Relaxed structures from a DFT study of XeF2 adsorbed on bare Rh(111)

They can include metastable forms and reference structures, such as a clean host or a free molecule. Learned potentials proposed many of the starting structures, and made any amorphous part.

A slab (F2Rh64Xe), relaxed in r2SCAN+rVV10 with the first 32 atoms held:
67
Lattice="10.7142 0 0 -5.3571 9.2788 0 0 0 27" pbc="T T F"
Rh 0 1.546 5
Rh 2.679 1.546 5
Rh 5.357 1.546 5
Rh 8.036 1.546 5
Rh -1.339 3.866 5
Rh 1.339 3.866 5
Rh 4.018 3.866 5
Rh 6.696 3.866 5
Rh -2.679 6.186 5
Rh 0 6.186 5
Rh 2.679 6.186 5
Rh 5.357 6.186 5
Rh -4.018 8.506 5
Rh -1.339 8.506 5
Rh 1.339 8.506 5
Rh 4.018 8.506 5
Rh 1.339 0.773 7.187
Rh 4.018 0.773 7.187
Rh 6.696 0.773 7.187
Rh 9.375 0.773 7.187
Rh 0 3.093 7.187
Rh 2.679 3.093 7.187
Rh 5.357 3.093 7.187
Rh 8.036 3.093 7.187
Rh -1.339 5.413 7.187
Rh 1.339 5.413 7.187
Rh 4.018 5.413 7.187
Rh 6.696 5.413 7.187
Rh -2.679 7.732 7.187
Rh 0 7.732 7.187
Rh 2.679 7.732 7.187
Rh 5.357 7.732 7.187
Rh 2.676 0 9.316
Rh 8.033 0.002 9.329
Rh 10.709 0 9.33
Rh -1.34 2.323 9.326
Rh -0.003 4.643 9.337
Rh 2.675 4.645 9.322
Rh 5.352 4.642 9.324
Rh 8.033 4.641 9.326
Rh 4.014 6.961 9.325
Rh -0.003 9.278 9.319
Rh 1.359 2.31 9.366
Rh 4.015 2.347 9.364
Rh 6.672 2.31 9.37
Rh 1.359 6.947 9.377
Rh 6.671 6.948 9.37
Rh -1.336 6.986 9.376
Rh -0.018 1.552 11.489
Rh 2.637 1.559 11.502
Rh 5.388 1.559 11.504
Rh 8.042 1.553 11.489
Rh -1.348 3.864 11.48
Rh 1.306 3.857 11.48
Rh 4.011 3.867 11.496
Rh 6.723 3.862 11.482
Rh -2.687 6.179 11.484
Rh -0.014 6.182 11.535
Rh 2.654 6.207 11.5
Rh 5.383 6.205 11.506
Rh -4.047 8.506 11.48
Rh -1.352 8.489 11.492
Rh 1.36 8.518 11.479
Rh 4.012 8.542 11.484
F 3.996 0.758 13.073
F 3.986 5.427 13.08
Xe 0.061 6.271 14.531

A slab (F2Rh64Xe), relaxed in r2SCAN+rVV10 with the first 32 atoms held:
67
Lattice="10.7142 0 0 -5.3571 9.2788 0 0 0 27" pbc="T T F"
Rh 0 1.546 5
Rh 2.679 1.546 5
Rh 5.357 1.546 5
Rh 8.036 1.546 5
Rh -1.339 3.866 5
Rh 1.339 3.866 5
Rh 4.018 3.866 5
Rh 6.696 3.866 5
Rh -2.679 6.186 5
Rh 0 6.186 5
Rh 2.679 6.186 5
Rh 5.357 6.186 5
Rh -4.018 8.506 5
Rh -1.339 8.506 5
Rh 1.339 8.506 5
Rh 4.018 8.506 5
Rh 1.339 0.773 7.187
Rh 4.018 0.773 7.187
Rh 6.696 0.773 7.187
Rh 9.375 0.773 7.187
Rh 0 3.093 7.187
Rh 2.679 3.093 7.187
Rh 5.357 3.093 7.187
Rh 8.036 3.093 7.187
Rh -1.339 5.413 7.187
Rh 1.339 5.413 7.187
Rh 4.018 5.413 7.187
Rh 6.696 5.413 7.187
Rh -2.679 7.732 7.187
Rh 0 7.732 7.187
Rh 2.679 7.732 7.187
Rh 5.357 7.732 7.187
Rh 2.685 0.002 9.339
Rh 10.71 0 9.327
Rh 1.34 2.323 9.327
Rh 4.02 2.314 9.329
Rh 6.691 2.321 9.331
Rh -0.002 4.648 9.322
Rh 2.672 4.645 9.331
Rh 5.353 4.64 9.33
Rh 8.032 4.642 9.324
Rh -1.341 6.966 9.337
Rh 4.013 6.963 9.329
Rh 2.664 9.276 9.343
Rh -1.345 2.347 9.368
Rh -3.996 6.947 9.364
Rh 1.313 6.964 9.389
Rh 0.003 9.272 9.373
Rh 0 1.544 11.485
Rh 2.66 1.566 11.481
Rh 5.346 1.577 11.481
Rh 8.037 1.559 11.482
Rh -1.344 3.836 11.503
Rh 1.358 3.853 11.478
Rh 4.011 3.872 11.485
Rh 6.664 3.861 11.482
Rh -2.726 6.197 11.499
Rh 0.018 6.185 11.496
Rh 2.693 6.169 11.487
Rh 5.339 6.187 11.487
Rh -4.045 8.52 11.481
Rh -1.366 8.535 11.538
Rh 1.359 8.515 11.534
Rh 4.035 8.511 11.48
F -1.351 5.417 13.069
F 1.565 8.548 13.468
Xe -1.528 8.56 14.418

A slab (F2Rh64Xe), relaxed in r2SCAN+rVV10 with the first 32 atoms held:
67
Lattice="10.7142 0 0 -5.3571 9.2788 0 0 0 27" pbc="T T F"
Rh 0 1.546 5
Rh 2.679 1.546 5
Rh 5.357 1.546 5
Rh 8.036 1.546 5
Rh -1.339 3.866 5
Rh 1.339 3.866 5
Rh 4.018 3.866 5
Rh 6.696 3.866 5
Rh -2.679 6.186 5
Rh 0 6.186 5
Rh 2.679 6.186 5
Rh 5.357 6.186 5
Rh -4.018 8.506 5
Rh -1.339 8.506 5
Rh 1.339 8.506 5
Rh 4.018 8.506 5
Rh 1.339 0.773 7.187
Rh 4.018 0.773 7.187
Rh 6.696 0.773 7.187
Rh 9.375 0.773 7.187
Rh 0 3.093 7.187
Rh 2.679 3.093 7.187
Rh 5.357 3.093 7.187
Rh 8.036 3.093 7.187
Rh -1.339 5.413 7.187
Rh 1.339 5.413 7.187
Rh 4.018 5.413 7.187
Rh 6.696 5.413 7.187
Rh -2.679 7.732 7.187
Rh 0 7.732 7.187
Rh 2.679 7.732 7.187
Rh 5.357 7.732 7.187
Rh 2.675 0.002 9.317
Rh 8.033 0.004 9.326
Rh -1.341 2.322 9.327
Rh 1.337 2.326 9.329
Rh 6.693 2.324 9.327
Rh -0.003 4.645 9.34
Rh 2.674 4.642 9.325
Rh 5.352 4.642 9.324
Rh -1.338 6.96 9.329
Rh 4.011 6.959 9.322
Rh 4.014 2.348 9.37
Rh -2.681 4.668 9.369
Rh 1.357 6.943 9.379
Rh 6.67 6.949 9.363
Rh -5.337 9.267 9.365
Rh -0.027 9.264 9.365
Rh 5.365 1.548 11.487
Rh 8.03 1.549 11.485
Rh -0.014 1.558 11.488
Rh 2.666 1.568 11.479
Rh 1.312 3.843 11.479
Rh 4.015 3.834 11.507
Rh 6.712 3.842 11.481
Rh -1.346 3.851 11.483
Rh -2.685 6.152 11.499
Rh 0.007 6.174 11.535
Rh 2.657 6.209 11.499
Rh 5.353 6.191 11.493
Rh -4.052 8.536 11.502
Rh -1.32 8.536 11.494
Rh 1.344 8.531 11.485
Rh 3.999 8.542 11.484
F 3.985 5.431 13.079
F -2.688 7.752 13.072
Xe 0.04 6.185 14.477

A slab (F2Rh64Xe), relaxed in rev-vdW-DF2 with the first 32 atoms held:
67
Lattice="10.7806 0 0 -5.3903 9.3363 0 0 0 27.1674" pbc="T T F"
Rh 0 1.556 5.031
Rh 2.696 1.556 5.031
Rh 5.39 1.556 5.031
Rh 8.086 1.556 5.031
Rh -1.347 3.89 5.031
Rh 1.347 3.89 5.031
Rh 4.043 3.89 5.031
Rh 6.737 3.89 5.031
Rh -2.696 6.224 5.031
Rh 0 6.224 5.031
Rh 2.696 6.224 5.031
Rh 5.39 6.224 5.031
Rh -4.043 8.559 5.031
Rh -1.347 8.559 5.031
Rh 1.347 8.559 5.031
Rh 4.043 8.559 5.031
Rh 1.347 0.778 7.232
Rh 4.043 0.778 7.232
Rh 6.737 0.778 7.232
Rh 9.433 0.778 7.232
Rh 0 3.112 7.232
Rh 2.696 3.112 7.232
Rh 5.39 3.112 7.232
Rh 8.086 3.112 7.232
Rh -1.347 5.447 7.232
Rh 1.347 5.447 7.232
Rh 4.043 5.447 7.232
Rh 6.738 5.447 7.232
Rh -2.696 7.78 7.232
Rh 0 7.78 7.232
Rh 2.696 7.78 7.232
Rh 5.39 7.78 7.232
Rh 2.691 0.002 9.38
Rh 8.082 0.004 9.386
Rh 1.344 2.34 9.389
Rh 6.734 2.338 9.387
Rh 9.43 2.337 9.388
Rh 4.039 2.361 9.425
Rh -2.699 4.694 9.424
Rh -0.004 4.674 9.399
Rh 2.69 4.671 9.388
Rh 5.385 4.671 9.387
Rh -1.348 7.003 9.392
Rh 1.363 6.988 9.435
Rh 4.036 7.003 9.385
Rh 6.713 6.993 9.421
Rh -5.372 9.326 9.422
Rh -0.026 9.324 9.421
Rh -0.014 1.568 11.56
Rh 2.683 1.577 11.551
Rh 5.399 1.558 11.558
Rh 8.079 1.559 11.558
Rh -1.354 3.876 11.556
Rh 1.322 3.87 11.551
Rh 4.039 3.858 11.577
Rh 6.753 3.867 11.553
Rh -2.7 6.191 11.569
Rh 0.005 6.213 11.598
Rh 2.673 6.247 11.57
Rh 5.388 6.23 11.563
Rh -4.075 8.589 11.571
Rh -1.328 8.587 11.566
Rh 1.351 8.583 11.556
Rh 4.024 8.593 11.555
F 4.012 5.464 13.177
F -2.705 7.799 13.169
Xe 0.049 6.217 14.617

A slab (F2Rh64Xe), relaxed in vdW-DF2 with the first 32 atoms held:
67
Lattice="11.1738 0 0 -5.5869 9.6768 0 0 0 28.1583" pbc="T T F"
Rh 0 1.612 5.215
Rh 2.794 1.612 5.215
Rh 5.587 1.612 5.215
Rh 8.381 1.612 5.215
Rh -1.396 4.032 5.215
Rh 1.396 4.032 5.215
Rh 4.19 4.032 5.215
Rh 6.983 4.032 5.215
Rh -2.794 6.451 5.215
Rh 0 6.451 5.215
Rh 2.794 6.451 5.215
Rh 5.587 6.451 5.215
Rh -4.19 8.871 5.215
Rh -1.396 8.871 5.215
Rh 1.396 8.871 5.215
Rh 4.19 8.871 5.215
Rh 1.396 0.806 7.495
Rh 4.19 0.806 7.495
Rh 6.983 0.806 7.495
Rh 9.777 0.806 7.495
Rh 0 3.226 7.495
Rh 2.794 3.226 7.495
Rh 5.587 3.226 7.495
Rh 8.381 3.226 7.495
Rh -1.396 5.645 7.495
Rh 1.396 5.645 7.495
Rh 4.19 5.645 7.495
Rh 6.983 5.645 7.495
Rh -2.794 8.064 7.495
Rh 0 8.064 7.495
Rh 2.794 8.064 7.495
Rh 5.587 8.064 7.495
Rh 2.79 0.001 9.717
Rh 8.38 0.003 9.722
Rh 1.393 2.424 9.727
Rh 6.982 2.422 9.722
Rh 9.775 2.42 9.724
Rh -0.003 4.842 9.732
Rh 2.79 4.841 9.727
Rh 5.58 4.842 9.725
Rh -1.399 7.26 9.723
Rh 4.184 7.257 9.723
Rh 4.186 2.451 9.774
Rh -2.797 4.868 9.77
Rh 1.42 7.24 9.778
Rh 6.955 7.247 9.769
Rh -5.563 9.663 9.771
Rh -0.029 9.661 9.767
Rh -0.016 1.63 11.982
Rh 2.78 1.636 11.971
Rh 5.602 1.615 11.979
Rh 8.376 1.614 11.975
Rh -1.398 4.017 11.979
Rh 1.361 4.011 11.971
Rh 4.187 3.979 12.003
Rh 7.004 4.002 11.972
Rh -2.79 6.393 11.993
Rh 0.005 6.434 11.994
Rh 2.747 6.486 12.001
Rh 5.597 6.464 11.984
Rh -4.238 8.915 12.001
Rh -1.355 8.906 11.988
Rh 1.403 8.896 11.98
Rh 4.168 8.911 11.976
F 4.141 5.66 13.606
F -2.803 8.091 13.595
Xe -0.025 6.503 15.507
